Relaxed structures: Im-3m Na(100) on Pm-3n V3Si(100)

5 cells of Na(100) on 4 of V3Si(100), with [012] along [010]; the film is strained by −0.1% and −0.1% in the plane and +0.5% along its normal. The learned potential PET-MAD placed the film on the substrate, for up to three pairs of terminations. DFT then relaxed up to 6 Å on each side of the interface, with the rest of the substrate held and the rest of the film rigid, and the same atoms of each slab alone.

The interface (Na30Si20V60), relaxed in r2SCAN+rVV10:
110
Lattice="9.3469 0 0 0 9.3469 0 0 0 35.84" pbc="T T F"
V 4.671 2.335 6.501
V 9.344 2.335 6.501
V 4.671 7.009 6.501
V 9.344 7.009 6.501
Si -0.001 0.001 7.592
Si 4.673 0.001 7.592
V 2.336 1.22 7.643
V 7.01 1.22 7.643
V 2.337 3.453 7.633
V 7.01 3.453 7.633
Si -0.001 4.674 7.592
Si 4.673 4.674 7.592
V 2.336 5.893 7.643
V 7.01 5.893 7.643
V 2.337 8.127 7.633
V 7.01 8.127 7.633
V 0.002 2.338 8.638
V 4.675 2.338 8.638
V 0.002 7.012 8.638
V 4.675 7.012 8.638
V 1.18 0.002 9.91
V 3.498 0.002 9.91
V 5.853 0.002 9.91
V 8.171 0.002 9.91
Si 2.338 2.34 9.938
Si 7.011 2.34 9.938
V 1.18 4.676 9.91
V 3.498 4.676 9.91
V 5.853 4.676 9.91
V 8.171 4.676 9.91
Si 2.338 7.013 9.938
Si 7.011 7.013 9.938
V 0.002 2.337 11.075
V 4.676 2.337 11.075
V 0.002 7.01 11.075
V 4.676 7.01 11.075
Si 0.002 0 12.243
Si 4.675 0.001 12.238
V 2.339 1.167 12.241
V 7.012 1.165 12.237
V 2.341 3.509 12.241
V 7.012 3.511 12.236
Si 0.003 4.675 12.236
Si 4.675 4.675 12.245
V 2.339 5.84 12.241
V 7.011 5.841 12.239
V 2.34 8.182 12.241
V 7.013 8.182 12.241
V 0.005 2.338 13.399
V 4.672 2.337 13.402
V 0.002 7.011 13.402
V 4.676 7.012 13.404
Si 2.339 2.339 14.536
Si 7.011 2.336 14.522
Si 2.339 7.013 14.54
Si 7.012 7.015 14.534
V 1.161 0 14.579
V 5.837 0.002 14.564
V 8.191 0 14.576
V 1.167 4.678 14.561
V 3.518 4.676 14.587
V 5.835 4.676 14.582
V 8.185 4.675 14.558
V 3.512 9.346 14.565
V 0.007 2.336 15.877
V 4.67 2.34 15.895
V 4.68 7.014 15.895
V 9.345 7.014 15.887
Si 4.676 0.005 16.848
V 2.329 1.192 16.801
V 7.013 1.216 16.801
V 2.345 3.481 16.804
V 7.012 3.451 16.791
Si -0.001 4.674 16.84
V 2.342 5.889 16.82
V 7.007 5.878 16.794
V 2.334 8.135 16.828
V 7.017 8.152 16.812
Si 0 0.002 16.897
Si 4.679 4.676 16.908
Na 0.141 2.48 18.898
Na 9.258 6.835 18.941
Na 4.419 2.112 19.004
Na 4.743 7.244 18.988
Na 6.567 4.424 19.629
Na 7.119 0.417 19.834
Na 2.656 4.881 19.93
Na 1.922 9.202 20.001
Na 7.351 6.968 21.78
Na 9.068 3.88 21.892
Na 2.668 2.336 22.803
Na 1.298 6.72 22.886
Na 4.498 8.434 22.856
Na 5.745 4.148 22.954
Na 8.362 0.722 23.128
Na 5.46 1.669 25.19
Na 9.199 3.539 25.19
Na 3.591 5.408 25.19
Na 7.33 7.277 25.19
Na 1.722 9.147 25.19
Na 8.256 0.724 27.278
Na 2.648 2.593 27.278
Na 6.386 4.463 27.278
Na 0.778 6.332 27.278
Na 4.517 8.201 27.278
Na 5.453 1.661 29.395
Na 9.191 3.531 29.395
Na 3.583 5.4 29.395
Na 7.322 7.269 29.395
Na 1.714 9.139 29.395

The strained slab of Im-3m Na(100) alone (Na30), relaxed in r2SCAN+rVV10:
30
Lattice="9.3469 0 0 0 9.3469 0 0 0 24" pbc="T T F"
Na 8.24 0.722 6.738
Na 2.643 2.593 6.737
Na 6.373 4.46 6.741
Na 0.772 6.323 6.743
Na 4.504 8.199 6.744
Na 5.439 1.653 8.897
Na 9.184 3.522 8.893
Na 3.573 5.394 8.902
Na 7.316 7.266 8.894
Na 1.7 9.133 8.896
Na 8.246 0.72 10.968
Na 2.637 2.59 10.974
Na 6.381 4.462 10.967
Na 0.765 6.33 10.973
Na 4.507 8.199 10.97
Na 5.444 1.658 13.058
Na 9.182 3.528 13.058
Na 3.574 5.397 13.058
Na 7.313 7.267 13.058
Na 1.705 9.136 13.058
Na 8.239 0.713 15.146
Na 2.631 2.583 15.146
Na 6.37 4.452 15.146
Na 0.761 6.321 15.146
Na 4.5 8.191 15.146
Na 5.436 1.65 17.263
Na 9.175 3.52 17.263
Na 3.567 5.389 17.263
Na 7.305 7.259 17.263
Na 1.697 9.128 17.263

The interface (Na30Si20V60), relaxed in r2SCAN+rVV10:
110
Lattice="9.3469 0 0 0 9.3469 0 0 0 35.84" pbc="T T F"
Si 2.333 2.335 6.897
Si 7.007 2.335 6.897
V 1.043 4.669 6.916
V 3.626 4.669 6.918
V 5.717 4.669 6.916
V 8.299 4.669 6.918
Si 2.333 7.008 6.897
Si 7.007 7.008 6.897
V 1.043 9.342 6.916
V 3.626 9.343 6.918
V 5.717 9.342 6.916
V 8.299 9.343 6.918
V 4.672 2.336 7.879
V 9.345 2.336 7.879
V 4.672 7.01 7.879
V 9.345 7.01 7.879
V 2.332 1.154 9.167
V 7.006 1.154 9.167
V 2.335 3.516 9.164
V 7.008 3.516 9.164
Si 4.671 4.672 9.195
Si 9.345 4.672 9.195
V 2.332 5.828 9.167
V 7.006 5.828 9.167
V 2.335 8.189 9.164
V 7.008 8.189 9.164
Si 4.671 9.345 9.195
Si 9.345 9.345 9.195
V 0.001 2.336 10.291
V 4.674 2.336 10.291
V 0.001 7.009 10.291
V 4.674 7.009 10.291
V 1.168 0 11.469
V 3.505 0 11.469
V 5.842 0 11.469
V 8.179 0 11.469
Si 2.337 2.337 11.469
Si 7.01 2.337 11.469
V 1.168 4.673 11.469
V 3.505 4.673 11.469
V 5.842 4.673 11.469
V 8.179 4.673 11.469
Si 2.337 7.01 11.469
Si 7.01 7.01 11.469
V 4.671 2.344 12.624
V 9.344 2.329 12.627
V 0.001 7 12.628
V 4.676 7.016 12.627
Si 4.67 0.006 13.768
Si 9.338 -0.001 13.778
V 2.323 1.174 13.796
V 7.02 1.182 13.82
V 2.343 3.497 13.797
V 6.999 3.49 13.822
Si 0 4.663 13.778
Si 4.679 4.674 13.781
V 2.333 5.846 13.804
V 7.014 5.842 13.807
V 2.338 8.17 13.802
V 7.006 8.174 13.805
V 0.008 6.98 15.05
V 4.663 2.337 15.054
V 9.332 2.334 15.067
V 4.682 7.032 15.051
V 1.154 9.327 16.035
V 3.556 0.036 16.076
V 8.186 0.003 16.112
Si 2.312 2.334 16.079
V 1.115 4.661 16.089
V 3.523 4.665 16.05
V 5.832 4.686 16.115
V 8.206 4.662 16.079
Si 2.353 7.009 16.104
Si 7.025 7.006 16.096
V 5.807 9.324 16.055
Si 6.992 2.33 16.159
V 0.043 2.033 17.233
V 4.565 2.589 17.204
V 0.044 7.021 17.202
V 4.684 7.022 17.207
Na 2.297 8.821 18.834
Na 2.432 5.325 18.854
Na 5.89 0.736 19.05
Na 7.106 7.156 19.142
Na 8.539 4.162 19.171
Na 5.41 4.401 19.725
Na 2.511 2.385 20.145
Na 8.828 0.517 20.214
Na 4.307 7.74 21.112
Na 0.636 6.558 21.227
Na 5.446 1.615 22.572
Na 9.017 3.33 22.672
Na 3.437 4.974 22.842
Na 7.142 7.115 22.878
Na 1.687 9.258 22.96
Na 8.149 0.587 24.887
Na 2.541 2.456 24.887
Na 6.28 4.326 24.887
Na 0.672 6.195 24.887
Na 4.41 8.064 24.887
Na 5.336 1.511 26.975
Na 9.075 3.38 26.975
Na 3.467 5.25 26.975
Na 7.206 7.119 26.975
Na 1.598 8.989 26.975
Na 8.141 0.579 29.091
Na 2.533 2.448 29.091
Na 6.272 4.318 29.091
Na 0.664 6.187 29.091
Na 4.403 8.056 29.091
